Relaxed point defects in PbCa7O8 (Fm-3m)

Each is one defect in a periodic cell, named by the atoms that it adds and removes. Nearby atoms may have rearranged, and its site needn't be the most stable one. Unless it was free, the lattice is the bulk crystal's, which may come from another functional.

Ca in place of one O atom (Ca29O31Pb4, charge -3, atomic moments summing to 0.5 μB), relaxed in r2SCAN:
64
Lattice="0 9.7126 0 -9.7126 0 0 0 0 9.7126" pbc="T T T"
Ca -2.43 7.281 0
O -4.848 7.377 0.01
O -2.521 9.7 0.005
Pb -9.52 0.193 0.192
Pb -5.057 4.653 0.202
O -0.106 4.962 2.242
O -4.781 9.638 2.306
Ca -4.727 2.4 2.442
O -2.467 2.424 2.426
Ca -0.228 2.429 2.432
Ca -7.395 2.527 2.354
Ca -2.432 4.901 2.421
Ca -7.284 5.075 2.435
O -7.282 7.317 2.426
Ca -4.81 7.303 2.417
O -2.429 7.288 2.433
Ca -0.045 7.288 2.42
Ca -7.257 9.572 2.437
Ca -2.446 9.667 2.416
O -4.724 5.019 2.604
O -0.152 9.587 2.608
Pb -9.545 4.686 4.686
Pb -4.868 0.009 4.843
Ca -2.448 2.434 4.895
O -4.793 2.556 4.916
Ca -4.844 4.877 4.869
O -2.514 4.85 4.868
O -4.826 7.244 4.888
Ca -2.39 7.24 4.872
Ca -7.293 7.306 4.895
O -9.709 7.362 4.873
O -7.422 9.655 4.91
O -2.392 9.679 4.889
Ca -0.027 9.692 4.873
O -0.147 2.251 4.972
Ca -7.267 2.416 5.006
O -7.12 5.008 4.979
O -4.848 4.847 7.188
O -9.711 9.694 7.196
O -7.283 2.424 7.253
Ca -4.81 2.437 7.258
O -2.429 2.421 7.272
Ca -0.045 2.428 7.279
Ca -7.287 4.902 7.282
Ca -2.433 4.854 7.293
O -0.008 4.865 7.336
Ca -4.841 7.239 7.333
O -7.274 7.286 7.273
O -2.423 7.274 7.291
Ca -0.002 7.282 7.294
Ca -7.296 9.667 7.257
O -4.825 9.681 7.322
Ca -2.388 9.692 7.333
O -4.719 2.255 9.537
Ca -7.273 2.417 9.506
O -7.12 9.574 9.543
O -0.109 2.62 9.599
O -7.484 4.961 9.602
Ca -2.431 2.43 9.663
O -2.367 4.86 9.708
Ca -0.044 4.895 9.671
O -0.008 7.222 9.703
Ca -7.289 7.284 9.662
Ca -4.849 9.702 9.694

Pb in place of one O atom (Ca28O31Pb5, charge +2, atomic moments summing to 1.2 μB), loosely relaxed in r2SCAN:
64
Lattice="0 9.7126 0 -9.7126 0 0 0 0 9.7126" pbc="T T T"
Ca -4.4 0.015 0.004
Pb -0.118 0.008 0.009
O -4.808 2.328 0
Ca -7.307 2.736 0.003
Ca -7.308 6.942 0.002
Ca -2.41 7.205 0
O -0.055 7.236 0.001
O -4.821 7.417 0.001
O -4.821 0.006 2.316
O -0.041 4.855 2.328
O -7.31 2.447 2.448
Ca -4.878 2.428 2.425
O -2.447 2.42 2.418
Ca -0.023 2.44 2.44
O -7.311 7.252 2.445
Ca -4.882 7.292 2.417
O -2.448 7.294 2.418
Ca -0.021 7.271 2.435
Ca -2.409 -0.001 2.51
O -0.06 0 2.464
Ca -7.31 4.847 2.495
O -4.872 4.856 2.505
Ca -2.461 4.859 2.464
Ca -7.306 0.007 2.736
Ca -7.31 2.494 4.85
O -7.508 9.709 4.841
Pb -4.795 0 4.854
O -2.414 0.001 4.854
O -0.039 2.328 4.854
O -4.871 2.508 4.855
Ca -2.459 2.467 4.855
O -7.203 4.853 4.854
Ca -4.868 4.862 4.859
O -2.532 4.859 4.856
Pb -0.049 4.861 4.858
Ca -7.311 7.218 4.852
O -4.874 7.214 4.853
Ca -2.463 7.249 4.858
O -0.042 7.383 4.854
Ca -0.094 9.711 4.852
Ca -7.309 0.005 6.947
Ca -2.406 0.002 7.203
O -0.053 0.002 7.238
Ca -7.312 4.85 7.218
O -4.873 4.855 7.212
Ca -2.462 4.862 7.246
O -7.31 2.444 7.255
Ca -4.879 2.423 7.287
O -2.445 2.421 7.291
Ca -0.021 2.438 7.269
O -7.311 7.251 7.255
Ca -4.888 7.298 7.296
O -2.448 7.298 7.295
Ca -0.015 7.276 7.277
O -4.82 0.006 7.404
O -0.043 4.855 7.381
O -2.224 0.001 9.711
Ca -2.405 2.511 9.71
O -0.055 2.464 9.711
O -7.511 4.839 9.71
Pb -4.796 4.85 9.71
Ca -0.097 4.849 9.711
O -2.417 4.856 9.71
Pb -7.088 9.665 9.686

Pb in place of one O atom (Ca28O31Pb5, charge +4), loosely relaxed in r2SCAN:
64
Lattice="0 9.7126 0 -9.7126 0 0 0 0 9.7126" pbc="T T T"
Pb -9.623 0.021 0.019
O -4.843 2.481 0.037
Pb -4.839 4.85 0.021
O -0.08 7.164 0.025
Ca -2.399 7.255 0.011
O -4.833 7.685 0.049
O -2.093 9.711 0.001
Ca -7.601 6.779 0.198
Ca -4.14 0.373 0.36
O -0.017 4.847 2.319
O -7.308 2.382 2.381
O -2.473 2.376 2.373
Ca -0.04 2.435 2.435
O -7.322 7.261 2.405
O -2.462 7.294 2.435
O -4.844 0.037 2.472
Ca -4.876 2.505 2.502
Ca -7.318 4.778 2.497
O -4.891 4.855 2.508
Ca -2.459 4.858 2.46
Ca -0.076 7.245 2.471
Ca -4.867 7.281 2.451
Ca -7.331 9.708 2.497
O -0.025 9.694 2.46
Ca -2.32 9.689 2.563
O -7.465 9.699 4.674
Pb -4.836 0.023 4.842
O -0.017 2.32 4.845
Ca -7.317 2.498 4.778
Ca -7.307 7.255 4.771
Ca -0.104 9.707 4.789
O -4.89 2.51 4.854
Ca -2.457 2.46 4.855
O -7.212 4.874 4.872
Ca -4.871 4.859 4.856
O -2.539 4.856 4.855
Pb -0.043 4.865 4.864
O -4.892 7.21 4.856
Ca -2.449 7.251 4.857
O -9.711 7.381 4.89
O -2.415 9.709 4.858
Ca -7.586 0.198 6.784
O -0.073 0.026 7.164
Ca -0.073 2.471 7.245
O -4.891 4.857 7.208
Ca -2.45 4.86 7.249
Ca -4.764 7.207 7.206
Ca -2.395 0.012 7.252
O -7.321 2.408 7.259
O -2.461 2.434 7.294
Ca -4.867 2.455 7.278
Ca -7.307 4.775 7.254
O -2.443 7.292 7.288
Ca -0.065 7.301 7.3
O -9.711 4.893 7.379
O -7.191 7.582 7.589
O -4.846 0.053 7.688
Pb -6.335 9.052 9.065
Ca -7.33 2.498 9.705
O -0.023 2.461 9.693
Ca -2.319 2.567 9.688
O -7.468 4.67 9.698
Ca -0.109 4.787 9.706
O -2.418 4.859 9.707

Pb in place of one O atom (Ca28O31Pb5, charge -2), loosely relaxed in r2SCAN:
64
Lattice="0 9.7126 0 -9.7126 0 0 0 0 9.7126" pbc="T T T"
O -0.117 2.574 0.011
O -7.477 4.825 0.016
Pb -7.326 9.687 0.006
Pb -0.213 9.537 0.169
O -4.688 0.006 2.353
Ca -2.371 0.017 2.413
Ca -9.671 2.385 2.383
Ca -4.854 2.405 2.4
O -2.411 2.449 2.434
O -0.012 4.845 2.353
Ca -2.408 4.864 2.433
Ca -9.661 7.298 2.411
Ca -4.854 7.324 2.387
O -2.402 7.28 2.429
Ca -7.281 4.847 2.484
O -4.813 4.856 2.514
O -7.258 2.529 2.553
O -7.253 7.157 2.552
Ca -7.318 0.016 2.727
O -0.011 0.023 2.701
Pb -4.789 0.001 4.828
O -2.411 0.009 4.821
Ca -2.409 2.453 4.845
O -2.498 4.869 4.842
Ca -2.407 7.278 4.845
O -0.011 2.35 4.879
Ca -7.289 2.475 4.869
O -4.824 2.523 4.853
O -7.163 4.846 4.865
Pb -0.001 4.835 4.873
Ca -4.834 4.86 4.851
Ca -7.28 7.228 4.863
O -4.814 7.195 4.854
O -0.011 7.358 4.865
O -7.474 9.696 4.891
Ca -0.069 9.711 4.9
Ca -7.29 9.708 7.041
O -0.113 9.698 7.135
Ca -2.424 0.027 7.249
O -7.266 2.521 7.19
O -2.428 2.482 7.228
Ca -7.29 4.842 7.233
O -4.823 4.856 7.188
O -7.258 7.157 7.183
Ca -4.859 2.413 7.296
Ca -2.41 4.865 7.257
Ca -9.672 7.323 7.325
Ca -4.853 7.311 7.304
O -2.41 7.276 7.261
O -4.798 9.711 7.252
Ca -9.687 2.345 7.366
O -0.012 4.831 7.359
O -2.636 0.223 9.49
Ca -4.69 0.013 9.696
O -4.802 2.458 9.711
Ca -2.425 2.462 9.684
Ca -7.279 2.676 9.71
Ca -0.068 4.808 9.711
Pb -4.789 4.883 9.71
O -2.412 4.89 9.7
Ca -7.314 6.99 9.694
O -0.011 7.007 9.687
Ca -2.371 7.297 9.694
O -4.69 7.358 9.704

Pb in place of one O atom (Ca28O31Pb5, charge +3, atomic moments summing to 0.6 μB), loosely relaxed in r2SCAN:
64
Lattice="0 9.7126 0 -9.7126 0 0 0 0 9.7126" pbc="T T T"
O -0.025 2.472 0.018
Ca -2.307 2.603 0.044
O -7.474 4.694 0.023
Ca -0.11 4.807 0.013
O -2.432 4.88 0.005
O -0.093 7.174 0.013
Ca -2.43 7.277 0.003
Pb -9.61 9.711 0.008
O -2.067 9.7 0.021
Pb -6.371 9.276 0.38
O -4.929 0.092 1.942
O -0.064 4.839 2.34
O -7.339 2.343 2.441
O -2.478 2.414 2.416
Ca -4.902 2.45 2.412
Ca -4.904 7.268 2.444
O -2.512 7.291 2.426
Ca -2.421 9.704 2.44
Ca -0.054 2.433 2.466
Ca -7.339 4.806 2.497
O -4.91 4.85 2.489
Ca -2.489 4.868 2.465
O -7.34 7.227 2.471
Ca -0.068 7.251 2.463
O -0.075 9.698 2.529
Ca -7.522 0.029 2.841
Pb -4.838 0.016 4.832
O -4.896 2.515 4.845
Ca -2.473 2.452 4.842
Ca -4.892 4.872 4.842
Ca -2.483 7.247 4.844
O -2.414 9.707 4.831
O -0.051 2.316 4.874
Ca -7.334 2.465 4.9
O -7.227 4.831 4.883
O -2.557 4.848 4.863
Pb -0.064 4.849 4.863
Ca -7.336 7.214 4.898
O -4.909 7.223 4.859
O -0.055 7.371 4.871
Ca -0.093 9.698 4.89
O -7.458 9.687 4.987
O -4.807 0.053 7.143
Ca -2.303 9.669 7.11
Ca -7.346 0.003 7.168
Ca -4.902 2.526 7.186
Ca -7.334 4.807 7.247
O -4.893 4.866 7.199
O -0.02 9.694 7.233
O -7.321 2.4 7.307
Ca -0.039 2.427 7.284
Ca -2.473 4.871 7.258
Ca -0.057 7.247 7.274
Ca -4.895 7.302 7.264
O -2.47 7.296 7.284
O -2.491 2.352 7.361
O -0.05 4.838 7.396
O -7.334 7.272 7.382
Ca -4.077 0.466 9.258
O -4.827 7.803 9.608
Ca -7.342 2.523 9.71
O -4.803 2.58 9.662
Pb -4.852 4.889 9.698
Ca -7.577 6.831 9.688

Pb in place of one O atom (Ca28O31Pb5, charge +1, atomic moments summing to 0.6 μB), loosely relaxed in r2SCAN:
64
Lattice="0 9.7126 0 -9.7126 0 0 0 0 9.7126" pbc="T T T"
O -0.093 2.493 0.007
Ca -7.247 6.937 0.03
Pb -7.223 9.671 0.009
O -4.797 0.012 2.32
O -0.042 4.856 2.332
Ca -4.865 2.43 2.427
O -2.444 2.428 2.421
Ca -0.01 2.425 2.426
Ca -9.697 7.299 2.411
Ca -4.882 7.288 2.424
O -2.445 7.289 2.422
O -0.101 0.015 2.49
O -7.29 2.443 2.453
Ca -7.312 4.835 2.493
O -4.853 4.851 2.503
Ca -2.447 4.863 2.463
O -7.283 7.17 2.525
Ca -2.429 9.711 2.499
Ca -7.246 9.702 2.759
Ca -7.312 2.49 4.845
O -2.435 0.002 4.854
O -0.041 2.332 4.853
O -4.853 2.51 4.851
Ca -2.445 2.467 4.852
O -7.194 4.85 4.858
Ca -4.867 4.86 4.853
O -2.526 4.859 4.856
Pb -0.035 4.863 4.853
Ca -7.312 7.225 4.866
O -4.853 7.209 4.86
Ca -2.445 7.251 4.852
O -0.043 7.376 4.855
O -7.533 9.7 4.868
Pb -4.795 9.71 4.862
Ca -0.095 9.709 4.852
Ca -7.268 0.038 6.982
O -7.291 2.509 7.189
Ca -7.313 4.859 7.226
O -4.853 4.859 7.205
Ca -2.445 4.862 7.247
Ca -2.416 9.712 7.209
O -0.091 9.708 7.208
Ca -4.874 2.437 7.273
O -2.441 2.427 7.284
Ca 0.001 2.426 7.282
O -7.29 7.246 7.259
Ca -4.876 7.29 7.288
O -2.444 7.289 7.285
Ca 0 7.293 7.297
O -4.782 0.002 7.357
O -0.043 4.856 7.375
Ca -4.531 0.017 9.696
O -2.299 0.004 9.711
Pb -0.169 0.015 9.71
O -4.784 2.354 9.71
Ca -2.42 2.505 9.708
Ca -7.264 2.716 9.684
O -7.535 4.828 9.702
Pb -4.794 4.847 9.709
O -2.437 4.857 9.71
Ca -0.096 4.852 9.71
Ca -2.425 7.216 9.71
O -0.095 7.21 9.703
O -4.794 7.393 9.703

Pb in place of one O atom (Ca28O31Pb5, charge -1, atomic moments summing to 0.7 μB), loosely relaxed in r2SCAN:
64
Lattice="0 9.7126 0 -9.7126 0 0 0 0 9.7126" pbc="T T T"
O -7.504 4.842 0.005
Pb -4.788 4.86 0.001
Pb -7.278 9.702 0.021
O -0.021 4.854 2.345
O -4.74 0.001 2.38
Ca -9.677 2.4 2.398
Ca -4.857 2.411 2.411
O -2.414 2.437 2.434
Ca -2.416 4.859 2.447
Ca -9.671 7.319 2.39
Ca -4.865 7.303 2.407
O -2.414 7.277 2.432
Ca -2.4 -0.001 2.455
O -7.264 2.531 2.537
Ca -7.289 4.857 2.482
O -4.82 4.855 2.512
O -7.265 7.177 2.535
O -0.076 0.005 2.596
Ca -7.295 0.011 2.715
Ca -2.415 7.263 4.85
O -2.423 0 4.852
Ca -0.08 0 4.861
O -0.02 2.347 4.858
Ca -7.289 2.484 4.86
O -4.821 2.516 4.853
Ca -2.416 2.45 4.851
O -7.167 4.854 4.858
Ca -4.84 4.857 4.854
O -2.501 4.856 4.853
Pb -0.009 4.858 4.853
Ca -7.289 7.23 4.855
O -4.821 7.197 4.854
O -0.02 7.368 4.857
O -7.5 9.708 4.862
Pb -4.79 9.708 4.85
Ca -7.273 0.006 7.007
O -0.083 0 7.13
Ca -2.406 -0.001 7.249
O -7.263 2.527 7.185
Ca -7.289 4.852 7.227
O -4.82 4.856 7.195
O -7.264 7.174 7.182
Ca -9.678 2.401 7.31
Ca -4.857 2.414 7.293
O -2.416 2.437 7.271
Ca -2.417 4.857 7.259
Ca -9.677 7.31 7.312
Ca -4.857 7.299 7.297
O -2.414 7.275 7.272
O -4.75 9.711 7.317
O -0.021 4.852 7.363
Ca -4.635 0.006 9.705
O -2.5 0.006 9.702
Pb -0.164 0.004 9.708
O -4.752 2.391 9.71
Ca -2.406 2.46 9.709
O -0.086 2.582 9.709
Ca -7.265 2.697 9.703
Ca -0.079 4.85 9.711
O -2.425 4.858 9.709
Ca -7.286 6.987 9.7
O -0.08 7.115 9.705
O -4.744 7.331 9.709
Ca -2.401 7.255 9.71

Pb in place of one O atom (Ca28O31Pb5, charge -3, atomic moments summing to 0.6 μB), loosely relaxed in r2SCAN:
64
Lattice="0 9.7126 0 -9.7126 0 0 0 0 9.7126" pbc="T T T"
O -4.796 2.39 0.002
Ca -7.285 2.689 0.004
O -7.466 4.853 0.005
O -2.422 4.855 0
Ca -7.268 7.011 0.003
O -4.799 7.316 0.001
Pb -0.423 0.009 0.448
O -4.752 0.001 2.329
O -0.02 4.855 2.338
Ca -9.694 2.387 2.371
Ca -4.858 2.424 2.408
Ca -2.406 4.858 2.43
Ca -9.686 7.328 2.362
Ca -4.86 7.289 2.408
Ca -2.422 0.001 2.478
O -7.248 2.542 2.534
O -2.463 2.475 2.478
Ca -7.311 4.854 2.476
O -4.831 4.857 2.516
O -7.245 7.167 2.533
O -2.464 7.244 2.476
Ca -7.29 0.007 2.669
O -9.645 9.71 2.79
Pb -4.8 -0.001 4.82
O -2.406 9.711 4.821
O -0.01 2.352 4.875
Ca -7.306 2.483 4.851
O -4.829 2.52 4.856
Ca -2.397 2.456 4.862
O -7.164 4.855 4.854
Ca -4.838 4.856 4.853
O -2.504 4.858 4.863
Pb -0.005 4.857 4.886
Ca -7.304 7.228 4.85
O -4.825 7.192 4.854
Ca -2.394 7.256 4.861
O -0.008 7.354 4.879
O -7.438 9.712 4.855
Ca -0.049 9.71 4.924
Ca -7.218 9.709 6.997
O -0.169 0.001 7.117
Ca -2.45 -0.001 7.205
O -7.236 2.545 7.16
O -2.442 2.462 7.245
Ca -7.308 4.856 7.234
O -4.818 4.855 7.187
O -7.229 7.165 7.157
O -2.441 7.251 7.244
O -4.87 9.711 7.232
Ca -4.854 2.424 7.292
Ca -2.386 4.857 7.282
O -0.004 4.861 7.325
Ca -4.85 7.284 7.291
Ca -9.661 2.307 7.388
Ca -9.656 7.409 7.4
O -2.764 9.707 9.366
O -0.055 2.7 9.644
Ca -2.393 2.368 9.696
Pb -4.768 4.849 9.706
Ca -0.072 4.856 9.701
O -0.056 7.013 9.651
Ca -2.395 7.345 9.696
Pb -7.559 9.708 9.661
Ca -4.826 9.711 9.691

Pb in place of one Ca atom (Ca27O32Pb5, charge +2), loosely relaxed in r2SCAN:
64
Lattice="0 9.7126 0 -9.7126 0 0 0 0 9.7126" pbc="T T T"
Pb -4.855 4.858 -0.001
O -2.361 4.852 0
Ca -7.294 7.293 0.001
Ca -2.412 7.293 0.001
Ca -2.413 0.002 2.411
Ca -9.711 2.412 2.409
O -7.273 2.436 2.438
Ca -4.853 2.389 2.389
O -2.435 2.44 2.429
Ca -7.32 4.856 2.384
Ca -2.394 4.857 2.392
O -0.001 4.853 2.364
Ca -9.711 7.293 2.407
O -7.273 7.274 2.438
Ca -4.855 7.315 2.387
O -2.44 7.274 2.44
Ca -7.294 9.711 2.406
O -4.854 9.709 2.364
O -9.71 9.709 2.523
O -4.863 4.848 2.587
O -7.347 0 4.848
Ca -2.39 2.387 4.848
O -4.849 2.588 4.848
O -7.123 4.861 4.845
O -9.711 7.349 4.849
Pb -4.854 0.001 4.856
Ca 0 0.001 4.852
O -9.709 2.365 4.851
Ca -7.317 2.392 4.854
O -2.586 4.847 4.862
Pb -4.853 4.857 4.854
Pb 0.001 4.858 4.854
O -4.862 7.126 4.858
Ca -7.319 7.319 4.856
Ca -2.391 7.315 4.858
O -2.363 9.708 4.852
O -4.848 4.859 7.123
O -9.708 9.71 7.183
Ca -7.293 0.007 7.289
Ca -2.411 0.001 7.292
Ca -9.709 2.411 7.291
O -7.268 2.447 7.27
Ca -4.851 2.39 7.317
O -2.435 2.439 7.267
O -9.709 4.853 7.345
Ca -7.316 4.863 7.312
Ca -2.389 4.857 7.32
O -7.275 7.279 7.273
Ca -4.856 7.317 7.316
O -2.439 7.275 7.274
Ca -0.001 7.294 7.289
O -4.854 9.71 7.345
Pb -9.71 0.001 9.708
Ca -4.854 0.001 9.71
Ca -7.294 2.411 9.711
O -4.853 2.363 9.709
Ca -2.411 2.411 9.704
O -9.709 2.527 9.707
O -7.35 4.852 9.705
Ca 0.001 4.857 9.711
O -9.71 7.187 9.706
O -4.854 7.352 9.708
O -7.184 9.709 9.705
O -2.525 9.709 9.71
